Relaxed structures from a DFT study of Ag on C's site in C (Fd-3m)

They can include metastable forms and reference structures, such as a clean host or a free molecule. Learned potentials proposed many of the starting structures, and made any amorphous part.

A periodic cell (AgC255, charge -1, net moment 2 μB), relaxed in HSE06:
256
Lattice="-7.0907 7.0907 7.0907 7.0907 -7.0907 7.0907 7.0907 7.0907 -7.0907" pbc="T T T"
C 7.082 5.325 -5.318
C 5.315 7.092 -5.316
C 6.2 4.433 -4.431
C 4.431 6.205 -4.43
C 3.547 3.545 -3.544
C 7.085 3.547 -3.546
C 5.316 5.319 -3.545
C 3.55 7.095 -3.543
C 2.665 2.66 -2.657
C 9.735 2.667 -2.662
C 4.432 4.432 -2.659
C 7.967 4.438 -2.662
C 2.669 6.214 -2.659
C 6.201 6.207 -2.659
C 4.433 7.979 -2.658
C 2.661 9.747 -2.659
C 3.548 1.773 -1.773
C 7.087 1.772 -1.773
C 5.318 3.539 -1.779
C 8.856 3.546 -1.774
C 1.788 3.552 -1.765
C 3.549 5.322 -1.772
C 7.087 5.316 -1.777
C 1.776 7.095 -1.772
C 5.318 7.091 -1.772
C 3.546 8.864 -1.772
C 10.597 1.756 -1.738
C 2.664 0.888 -0.884
C 6.202 0.887 -0.887
C 9.713 0.886 -0.852
C 0.922 2.659 -0.852
C 4.433 2.658 -0.887
C 7.971 2.657 -0.884
C 2.667 4.436 -0.882
C 6.202 4.419 -0.898
C 0.89 6.213 -0.882
C 4.434 6.203 -0.887
C 2.657 7.98 -0.887
C 3.545 0.006 -0.003
C 7.085 0.001 0.004
C 10.628 -0.007 0.014
C 1.791 1.776 0.018
C 5.318 1.773 0
C 8.844 1.769 0.018
C 3.55 3.545 0.004
C 7.09 3.539 -0.004
C 0.007 3.553 0.014
C 1.777 5.322 0.005
C 5.323 5.294 -0.021
C -0.001 7.095 0.004
C 3.549 7.095 0.004
C 1.749 8.868 -0.021
C 6.208 6.16 0.848
C 2.614 9.753 0.848
C 2.652 -0.874 0.882
C 6.2 -0.881 0.884
C 9.745 -0.891 0.894
C 13.29 -0.887 0.889
C 0.886 0.891 0.889
C 4.432 0.889 0.887
C 7.966 0.886 0.897
C 11.52 0.884 0.89
C -0.885 2.661 0.89
C 2.669 2.659 0.897
C 6.203 2.656 0.887
C 9.749 2.655 0.889
C 0.89 4.436 0.894
C 4.435 4.427 0.884
C 7.983 4.419 0.882
C -0.887 6.214 0.897
C 2.662 6.208 0.891
C 0.881 7.98 0.884
C 4.437 7.983 0.89
C 0.873 11.529 0.882
C 5.354 7.04 1.738
C 3.495 8.9 1.738
C 7.087 -1.77 1.775
C 10.636 -1.776 1.777
C 3.53 -1.749 1.766
C 1.765 0.009 1.773
C 5.316 0.003 1.773
C 8.86 0 1.777
C -0.001 1.775 1.774
C 3.549 1.774 1.778
C 7.086 1.771 1.778
C 10.637 1.77 1.774
C -1.771 3.544 1.774
C 1.775 3.545 1.777
C 5.319 3.542 1.773
C 8.87 3.537 1.773
C -0.001 5.321 1.777
C 3.548 5.316 1.775
C 7.105 5.295 1.766
C -1.771 7.095 1.778
C 1.77 7.094 1.775
C -0.004 8.865 1.773
C -1.775 10.632 1.778
C 1.749 10.651 1.766
C 9.753 -2.658 2.662
C 2.599 -2.6 2.663
C 6.197 -2.649 2.661
C 0.866 -0.866 2.66
C 4.426 -0.878 2.657
C 7.978 -0.883 2.662
C -0.891 0.891 2.661
C 2.657 0.89 2.66
C 6.202 0.888 2.661
C 9.75 0.886 2.661
C -2.655 2.654 2.661
C 0.885 2.659 2.661
C 4.433 2.658 2.661
C 7.978 2.655 2.66
C -0.887 4.431 2.661
C 2.657 4.428 2.662
C 6.209 4.423 2.657
C -2.656 6.203 2.66
C 0.882 6.203 2.662
C 4.438 6.194 2.661
C -0.888 7.979 2.661
C 2.648 7.984 2.661
C -2.658 9.748 2.661
C 0.877 9.754 2.657
C 3.475 -3.475 3.52
C 5.314 -1.765 3.546
C 8.881 -1.755 3.549
C 1.738 -1.738 3.542
C -0.011 0.01 3.545
C 3.543 0.005 3.544
C 7.09 0.002 3.547
C -1.773 1.773 3.546
C 1.771 1.774 3.546
C 5.318 1.773 3.545
C 8.864 1.771 3.546
C -3.535 3.535 3.545
C -0.005 3.54 3.547
C 3.545 3.543 3.547
C 7.092 3.54 3.544
C -1.772 5.317 3.546
C 1.754 5.3 3.549
C 5.321 5.31 3.546
C -3.541 7.089 3.544
C -0.003 7.091 3.547
C -1.773 8.863 3.545
C 1.764 8.867 3.546
C 7.126 -3.509 3.565
C 3.509 7.055 3.565
C 4.424 -2.645 4.428
C 8.011 -2.624 4.433
C 2.652 -0.877 4.429
C 6.205 -0.88 4.434
C 0.883 0.889 4.431
C 4.433 0.889 4.429
C 7.977 0.887 4.432
C -0.889 2.657 4.433
C 2.658 2.658 4.432
C 6.202 2.657 4.429
C -2.656 4.429 4.431
C 0.876 4.421 4.432
C 4.43 4.426 4.434
C 7.983 4.422 4.429
C -4.423 6.198 4.429
C -0.888 6.204 4.432
C 2.624 6.169 4.433
C 6.212 6.19 4.428
C -2.657 7.979 4.429
C 0.88 7.976 4.434
C -0.889 9.748 4.429
C 6.386 -4.249 4.622
C 4.249 7.795 4.622
C 3.544 -1.766 5.317
C 7.097 -1.757 5.325
C 1.775 0.003 5.314
C 5.318 0.003 5.318
C -0.001 1.772 5.319
C 3.551 1.772 5.312
C 7.084 1.773 5.312
C -1.773 3.545 5.319
C 1.768 3.541 5.319
C 5.317 3.542 5.318
C 8.861 3.542 5.314
C -3.543 5.32 5.314
C -0.005 5.314 5.319
C 3.538 5.303 5.325
C 7.091 5.311 5.317
C -5.312 7.09 5.317
C -1.774 7.097 5.312
C 1.757 7.084 5.325
C 7.129 -5.302 5.353
C 5.334 -3.507 5.353
C 5.301 7.052 5.353
C 6.202 -6.203 6.209
C 4.433 -4.433 6.209
C 2.66 -2.66 6.202
C 6.204 -2.623 6.239
C 0.89 -0.891 6.196
C 4.433 -0.881 6.206
C -0.885 0.884 6.203
C 2.671 0.888 6.193
C 6.203 0.888 6.204
C -2.662 2.661 6.203
C 0.887 2.656 6.203
C 4.432 2.657 6.204
C 7.964 2.657 6.193
C -4.436 4.436 6.196
C -0.89 4.433 6.203
C 2.654 4.423 6.209
C 6.202 4.426 6.206
C -2.658 6.217 6.193
C 0.877 6.2 6.209
C 4.431 6.168 6.239
C 7.088 -7.089 7.091
C 5.318 -5.318 7.094
C 3.547 -3.547 7.091
C 1.777 -1.777 7.087
C 5.321 -1.754 7.109
C 0.009 -0.01 7.076
C 3.551 0 7.087
C -1.773 1.773 7.093
C 1.796 1.768 7.07
C 5.318 1.773 7.091
C -0.004 3.541 7.095
C 3.546 3.541 7.094
C 7.084 3.545 7.087
C -3.556 3.555 7.076
C -5.323 5.323 7.087
C -1.778 5.341 7.07
C 1.768 5.314 7.095
C 5.314 5.299 7.109
C 0.93 0.883 7.939
C -2.663 4.476 7.939
C 4.436 -2.659 7.98
C 2.671 -0.893 7.972
C 4.434 0.887 7.978
C -0.893 2.653 7.98
C 2.664 2.655 7.975
C 6.201 2.658 7.978
C 0.882 4.428 7.982
C 4.431 4.421 7.987
C 0.05 1.736 8.829
C -1.81 3.596 8.829
C 3.554 -1.78 8.863
C 1.796 -0.015 8.856
C 3.548 1.771 8.864
C 1.775 3.542 8.866
C -0.645 0.644 9.566
C -2.901 2.901 9.566
C 2.667 0.881 9.748
C 2.679 -2.679 9.751
C 0.945 -0.946 9.754
C 0.896 2.652 9.752
C 1.807 -1.807 10.633
C 0.07 -0.07 10.611
Ag -1.773 1.773 10.557
C 1.78 1.769 10.637
C 0.9 0.879 11.519
C 0.885 -0.885 13.292

The perfect supercell (C256), relaxed in DD-r2SCAN (17.3% exact exchange):
256
Lattice="-7.0916 7.0916 7.0916 7.0916 -7.0916 7.0916 7.0916 7.0916 -7.0916" pbc="T T T"
C 6.205 6.205 -6.205
C 7.091 5.319 -5.318
C 5.318 7.092 -5.318
C 6.205 4.432 -4.432
C 4.432 6.205 -4.432
C 3.545 3.546 -3.546
C 7.091 3.546 -3.546
C 5.318 5.319 -3.546
C 3.545 7.092 -3.546
C 2.659 2.659 -2.659
C 6.205 2.659 -2.659
C 9.75 2.659 -2.659
C 4.432 4.432 -2.659
C 7.977 4.432 -2.659
C 2.659 6.205 -2.659
C 6.205 6.205 -2.659
C 4.432 7.978 -2.659
C 2.659 9.751 -2.659
C 3.545 1.773 -1.773
C 7.091 1.773 -1.773
C 10.637 1.773 -1.773
C 1.772 3.546 -1.773
C 5.318 3.546 -1.773
C 8.864 3.546 -1.773
C 3.545 5.319 -1.773
C 7.091 5.319 -1.773
C 1.772 7.092 -1.773
C 5.318 7.092 -1.773
C 3.545 8.865 -1.773
C 1.772 10.637 -1.773
C 2.659 0.886 -0.886
C 6.205 0.886 -0.886
C 9.75 0.886 -0.886
C 0.886 2.659 -0.886
C 4.432 2.659 -0.886
C 7.977 2.659 -0.886
C 2.659 4.432 -0.886
C 6.205 4.432 -0.886
C 0.886 6.205 -0.886
C 4.432 6.205 -0.886
C 2.659 7.978 -0.886
C 0.886 9.751 -0.886
C -0.001 0 0
C 3.545 0 0
C 7.091 0 0
C 10.637 0 0
C 1.772 1.773 0
C 5.318 1.773 0
C 8.864 1.773 0
C -0.001 3.546 0
C 3.545 3.546 0
C 7.091 3.546 0
C 1.772 5.319 0
C 5.318 5.319 0
C -0.001 7.092 0
C 3.545 7.092 0
C 1.772 8.865 0
C -0.001 10.637 0
C 2.659 -0.886 0.887
C 6.205 -0.886 0.887
C 9.75 -0.886 0.887
C 0.886 0.886 0.887
C 4.432 0.886 0.887
C 7.978 0.886 0.887
C 11.523 0.886 0.887
C -0.887 2.659 0.887
C 2.659 2.659 0.887
C 6.205 2.659 0.887
C 9.75 2.659 0.887
C 0.886 4.432 0.887
C 4.432 4.432 0.887
C 7.977 4.432 0.887
C -0.887 6.205 0.887
C 2.659 6.205 0.887
C 6.205 6.205 0.887
C 0.886 7.978 0.887
C 4.432 7.978 0.887
C -0.887 9.751 0.887
C 2.659 9.751 0.887
C 0.886 11.524 0.887
C 3.545 -1.773 1.773
C 7.091 -1.773 1.773
C 10.637 -1.773 1.773
C 1.772 0 1.773
C 5.318 0 1.773
C 8.864 0 1.773
C -0.001 1.773 1.773
C 3.545 1.773 1.773
C 7.091 1.773 1.773
C 10.637 1.773 1.773
C -1.773 3.546 1.773
C 1.772 3.546 1.773
C 5.318 3.546 1.773
C 8.864 3.546 1.773
C -0.001 5.319 1.773
C 3.545 5.319 1.773
C 7.091 5.319 1.773
C -1.773 7.092 1.773
C 1.772 7.092 1.773
C 5.318 7.092 1.773
C -0.001 8.865 1.773
C 3.545 8.865 1.773
C -1.773 10.637 1.773
C 1.772 10.637 1.773
C 2.659 -2.659 2.66
C 6.205 -2.659 2.66
C 9.75 -2.659 2.66
C 0.886 -0.886 2.66
C 4.432 -0.886 2.66
C 7.977 -0.886 2.66
C -0.887 0.886 2.66
C 2.659 0.886 2.66
C 6.205 0.886 2.66
C 9.75 0.886 2.66
C -2.66 2.659 2.66
C 0.886 2.659 2.66
C 4.432 2.659 2.66
C 7.977 2.659 2.66
C -0.887 4.432 2.66
C 2.659 4.432 2.66
C 6.205 4.432 2.66
C -2.66 6.205 2.66
C 0.886 6.205 2.66
C 4.432 6.205 2.66
C -0.887 7.978 2.66
C 2.659 7.978 2.66
C -2.66 9.751 2.66
C 0.886 9.751 2.66
C 3.545 -3.546 3.546
C 7.091 -3.546 3.546
C 1.772 -1.773 3.546
C 5.318 -1.773 3.546
C 8.864 -1.773 3.546
C -0.001 0 3.546
C 3.545 0 3.546
C 7.091 0 3.546
C -1.774 1.773 3.546
C 1.772 1.773 3.546
C 5.318 1.773 3.546
C 8.864 1.773 3.546
C -3.546 3.546 3.546
C -0.001 3.546 3.546
C 3.545 3.546 3.546
C 7.091 3.546 3.546
C -1.774 5.319 3.546
C 1.772 5.319 3.546
C 5.318 5.319 3.546
C -3.546 7.092 3.546
C -0.001 7.092 3.546
C 3.545 7.092 3.546
C -1.773 8.865 3.546
C 1.772 8.865 3.546
C 6.205 -4.432 4.433
C 4.432 -2.659 4.433
C 7.977 -2.659 4.433
C 2.659 -0.886 4.433
C 6.205 -0.886 4.433
C 0.886 0.886 4.433
C 4.432 0.886 4.433
C 7.977 0.886 4.433
C -0.887 2.659 4.433
C 2.659 2.659 4.433
C 6.205 2.659 4.433
C -2.66 4.432 4.432
C 0.886 4.432 4.433
C 4.432 4.432 4.433
C 7.977 4.432 4.433
C -4.433 6.205 4.433
C -0.887 6.205 4.433
C 2.659 6.205 4.433
C 6.205 6.205 4.432
C -2.66 7.978 4.432
C 0.886 7.978 4.433
C 4.432 7.978 4.433
C 7.091 -5.319 5.319
C 5.318 -3.546 5.319
C 3.545 -1.773 5.319
C 7.091 -1.773 5.319
C 1.772 0 5.319
C 5.318 0 5.319
C -0.001 1.773 5.319
C 3.545 1.773 5.319
C 7.091 1.773 5.319
C -1.773 3.546 5.319
C 1.772 3.546 5.319
C 5.318 3.546 5.319
C -3.546 5.319 5.319
C -0.001 5.319 5.319
C 3.545 5.319 5.319
C 7.091 5.319 5.319
C -5.319 7.092 5.319
C -1.773 7.092 5.319
C 1.772 7.092 5.319
C 5.318 7.092 5.319
C 6.205 -6.205 6.205
C 4.432 -4.432 6.205
C 2.659 -2.659 6.205
C 6.205 -2.659 6.205
C 0.886 -0.886 6.205
C 4.432 -0.886 6.205
C -0.887 0.886 6.205
C 2.659 0.886 6.205
C 6.205 0.886 6.205
C -2.66 2.659 6.205
C 0.886 2.659 6.205
C 4.432 2.659 6.205
C -4.433 4.432 6.205
C -0.887 4.432 6.205
C 2.659 4.432 6.205
C 6.205 4.432 6.205
C -6.206 6.205 6.205
C -2.66 6.205 6.205
C 0.886 6.205 6.205
C 4.432 6.205 6.205
C 5.318 -5.319 7.092
C 3.545 -3.546 7.092
C 1.772 -1.773 7.092
C 5.318 -1.773 7.092
C -0.001 0 7.092
C 3.545 0 7.092
C -1.773 1.773 7.092
C 1.772 1.773 7.092
C 5.318 1.773 7.092
C -3.546 3.546 7.092
C -0.001 3.546 7.092
C 3.545 3.546 7.092
C -5.319 5.319 7.092
C -1.774 5.319 7.092
C 1.772 5.319 7.092
C 5.318 5.319 7.092
C 4.432 -2.659 7.978
C 2.659 -0.886 7.978
C 0.886 0.886 7.978
C 4.432 0.886 7.978
C -0.887 2.659 7.978
C 2.659 2.659 7.978
C -2.66 4.432 7.978
C 0.886 4.432 7.978
C 4.432 4.432 7.978
C 3.545 -1.773 8.865
C 1.772 0 8.865
C -0.001 1.773 8.865
C 3.545 1.773 8.865
C -1.774 3.546 8.865
C 1.772 3.546 8.865
C 2.659 -2.659 9.751
C 0.886 -0.886 9.751
C -0.887 0.886 9.751
C 2.659 0.886 9.751
C -2.66 2.659 9.751
C 0.886 2.659 9.751
C 1.772 -1.773 10.638
C -0.001 0 10.638
C -1.774 1.773 10.638
C 1.772 1.773 10.638
C 0.886 0.886 11.524

A periodic cell (AgC255, net moment 3 μB), relaxed in DD-r2SCAN (17.3% exact exchange):
256
Lattice="-7.0916 7.0916 7.0916 7.0916 -7.0916 7.0916 7.0916 7.0916 -7.0916" pbc="T T T"
C 6.201 6.203 -6.2
C 7.086 5.322 -5.318
C 5.317 7.091 -5.315
C 6.202 4.432 -4.432
C 4.432 6.205 -4.43
C 3.548 3.546 -3.544
C 7.088 3.546 -3.547
C 5.318 5.319 -3.546
C 3.551 7.097 -3.544
C 2.666 2.662 -2.657
C 4.434 4.432 -2.66
C 7.973 4.434 -2.662
C 2.67 6.217 -2.659
C 6.204 6.205 -2.661
C 4.434 7.98 -2.661
C 3.548 1.774 -1.772
C 7.088 1.772 -1.772
C 5.319 3.54 -1.778
C 8.861 3.545 -1.774
C 1.791 3.555 -1.763
C 3.551 5.322 -1.773
C 7.091 5.315 -1.778
C 1.776 7.097 -1.773
C 5.319 7.091 -1.776
C 3.545 8.866 -1.776
C 10.593 1.752 -1.729
C 2.664 0.89 -0.884
C 6.202 0.887 -0.886
C 4.434 2.659 -0.886
C 7.973 2.656 -0.884
C 2.669 4.438 -0.881
C 6.205 4.421 -0.898
C 0.891 6.216 -0.881
C 4.435 6.203 -0.891
C 2.657 7.981 -0.891
C 9.71 0.883 -0.846
C 0.927 2.663 -0.846
C -0.002 0.001 0.003
C 3.546 0.005 -0.004
C 7.086 0 0.004
C 10.628 -0.009 0.019
C 1.793 1.776 0.021
C 5.318 1.773 0
C 8.844 1.769 0.021
C 3.551 3.545 0.004
C 7.091 3.54 -0.004
C 0.009 3.555 0.019
C 1.777 5.323 0.005
C 5.322 5.298 -0.02
C -0.001 7.097 0.004
C 3.547 7.093 -0.003
C 1.752 8.868 -0.02
C 6.208 6.164 0.846
C 2.618 9.755 0.846
C 2.653 -0.876 0.881
C 6.201 -0.882 0.885
C 9.745 -0.892 0.897
C 0.888 0.89 0.891
C 4.432 0.889 0.887
C 7.966 0.886 0.898
C 11.521 0.884 0.894
C -0.884 2.662 0.894
C 2.67 2.659 0.898
C 6.204 2.657 0.887
C 9.749 2.656 0.891
C 0.891 4.438 0.897
C 4.435 4.428 0.885
C 7.983 4.422 0.881
C -0.887 6.217 0.898
C 2.662 6.208 0.889
C 0.881 7.981 0.885
C 4.434 7.98 0.875
C 0.876 11.529 0.881
C 5.339 7.048 1.729
C 3.501 8.885 1.729
C 3.536 -1.754 1.764
C 7.09 -1.77 1.774
C 10.637 -1.777 1.779
C 1.769 0.005 1.773
C 5.317 0.003 1.773
C 8.86 0 1.779
C 0 1.774 1.776
C 3.551 1.774 1.778
C 7.086 1.772 1.778
C 10.637 1.772 1.776
C -1.772 3.546 1.776
C 1.776 3.545 1.779
C 5.319 3.543 1.773
C 8.868 3.54 1.773
C -0.001 5.322 1.779
C 3.547 5.316 1.774
C 7.1 5.3 1.764
C -1.772 7.097 1.778
C 1.769 7.093 1.774
C -0.004 8.866 1.773
C -1.775 10.632 1.778
C 1.754 10.647 1.764
C 9.755 -2.657 2.663
C 2.618 -2.619 2.656
C 6.202 -2.648 2.662
C 0.874 -0.875 2.66
C 4.429 -0.879 2.657
C 7.98 -0.882 2.663
C -0.889 0.889 2.661
C 2.659 0.889 2.66
C 6.203 0.888 2.662
C 9.751 0.887 2.662
C -2.658 2.657 2.661
C 0.886 2.659 2.662
C 4.434 2.658 2.662
C 7.977 2.657 2.66
C -0.888 4.432 2.662
C 2.657 4.428 2.663
C 6.207 4.425 2.657
C -2.658 6.205 2.66
C 0.881 6.203 2.663
C 4.434 6.194 2.662
C -0.888 7.98 2.662
C 2.647 7.98 2.662
C -2.658 9.749 2.662
C 0.879 9.754 2.657
C 3.501 -3.502 3.525
C 1.752 -1.752 3.543
C 5.318 -1.765 3.546
C 8.885 -1.752 3.549
C -0.006 0.005 3.545
C 3.545 0.003 3.545
C 7.091 0.003 3.547
C -1.773 1.773 3.546
C 1.772 1.773 3.546
C 5.318 1.773 3.546
C 8.864 1.773 3.546
C -3.541 3.54 3.545
C -0.006 3.54 3.547
C 3.545 3.543 3.547
C 7.091 3.543 3.545
C -1.773 5.319 3.546
C 1.752 5.298 3.549
C 5.318 5.311 3.546
C -3.543 7.091 3.545
C -0.004 7.091 3.547
C -1.773 8.864 3.546
C 1.764 8.864 3.546
C 7.135 -3.502 3.567
C 3.501 7.048 3.567
C 4.434 -2.648 4.43
C 8.018 -2.619 4.436
C 2.657 -0.882 4.429
C 6.207 -0.879 4.435
C 0.886 0.887 4.43
C 4.434 0.888 4.43
C 7.977 0.889 4.432
C -0.889 2.657 4.431
C 2.659 2.657 4.432
C 6.203 2.658 4.43
C 9.751 2.659 4.43
C -2.659 4.432 4.43
C 0.874 4.421 4.432
C 4.429 4.425 4.435
C 7.98 4.428 4.429
C -4.428 6.203 4.429
C -0.889 6.205 4.432
C 2.618 6.164 4.436
C 6.202 6.194 4.43
C -2.658 7.98 4.43
C 0.879 7.975 4.435
C -0.888 9.749 4.43
C 2.647 9.748 4.43
C 6.41 -4.227 4.638
C 4.226 7.772 4.638
C 3.547 -1.77 5.318
C 7.1 -1.754 5.328
C 1.776 0 5.313
C 5.319 0.003 5.319
C 0 1.772 5.316
C 3.551 1.772 5.314
C 7.086 1.774 5.314
C -1.775 3.546 5.316
C 1.769 3.54 5.319
C 5.317 3.543 5.319
C 8.86 3.545 5.313
C -3.546 5.322 5.313
C -0.006 5.315 5.319
C 3.536 5.3 5.328
C 7.09 5.316 5.318
C -5.316 7.093 5.318
C -1.775 7.097 5.314
C 1.754 7.082 5.328
C 7.135 -5.298 5.363
C 5.339 -3.502 5.363
C 5.298 7.048 5.363
C 6.202 -6.203 6.217
C 4.434 -4.435 6.217
C 2.662 -2.662 6.203
C 6.208 -2.619 6.246
C 0.891 -0.892 6.195
C 4.435 -0.882 6.207
C -0.884 0.884 6.198
C 2.67 0.886 6.194
C 6.204 0.889 6.205
C -2.663 2.662 6.198
C 0.888 2.656 6.201
C 4.432 2.657 6.205
C 7.966 2.659 6.194
C -4.438 4.438 6.195
C -0.89 4.434 6.201
C 2.653 4.422 6.211
C 6.201 4.428 6.207
C -2.66 6.217 6.194
C 0.876 6.2 6.211
C 4.428 6.164 6.246
C 5.318 -5.319 7.1
C 3.547 -3.547 7.095
C 1.777 -1.777 7.087
C 5.322 -1.752 7.112
C 0.009 -0.009 7.073
C 3.551 0 7.088
C -1.773 1.773 7.084
C 1.793 1.769 7.071
C 5.318 1.773 7.092
C -0.002 3.545 7.089
C 3.546 3.54 7.096
C 7.086 3.545 7.088
C -3.556 3.555 7.073
C -5.324 5.323 7.087
C -1.777 5.339 7.071
C 1.768 5.314 7.096
C 5.315 5.298 7.112
C 0.927 0.883 7.938
C -2.664 4.473 7.938
C 4.435 -2.657 7.983
C 2.669 -0.892 7.973
C 4.434 0.887 7.978
C -0.889 2.657 7.967
C 2.664 2.656 7.976
C 6.202 2.659 7.978
C 0.883 4.429 7.981
C 4.432 4.421 7.99
C 0.043 1.752 8.821
C -1.794 3.59 8.821
C 3.551 -1.777 8.865
C 1.791 -0.009 8.855
C 3.548 1.772 8.864
C 1.775 3.545 8.866
C -0.681 0.681 9.545
C -2.866 2.865 9.545
C 0.927 -0.927 9.747
C 2.666 0.884 9.749
C 2.67 -2.671 9.751
C 0.897 2.657 9.754
C 1.793 -1.793 10.634
C 0.043 -0.044 10.617
Ag -1.773 1.773 10.638
C 1.78 1.773 10.638
C 0.897 0.889 11.522
C 0.883 -0.884 13.294
